Relaxed structures: Au2In3Sn

In Au2In3Sn, every Sn atom was replaced by Ag or Sb. Each began in the structure of Au2In3Sn, and the atoms and the lattice relaxed within its symmetry.

Au2In3Ag (R3m), relaxed in r2SCAN:
{"group": "R3m", "cell": {"a": 4.594, "c": 22.487}, "sites": [["Ag", "3a", 0, 0, 0.1237], ["Au", "3a", 0, 0, 0.5025], ["Au", "3a", 0, 0, 0.9975], ["In", "3a", 0, 0, 0.38], ["In", "3a", 0, 0, 0.6266], ["In", "3a", 0, 0, 0.8685]]}

Au2In3Sb (R3m), relaxed in r2SCAN:
{"group": "R3m", "cell": {"a": 4.666, "c": 23.308}, "sites": [["Au", "3a", 0, 0, 0.5019], ["Au", "3a", 0, 0, 0.999], ["In", "3a", 0, 0, 0.3721], ["In", "3a", 0, 0, 0.6246], ["In", "3a", 0, 0, 0.8783], ["Sb", "3a", 0, 0, 0.123]]}
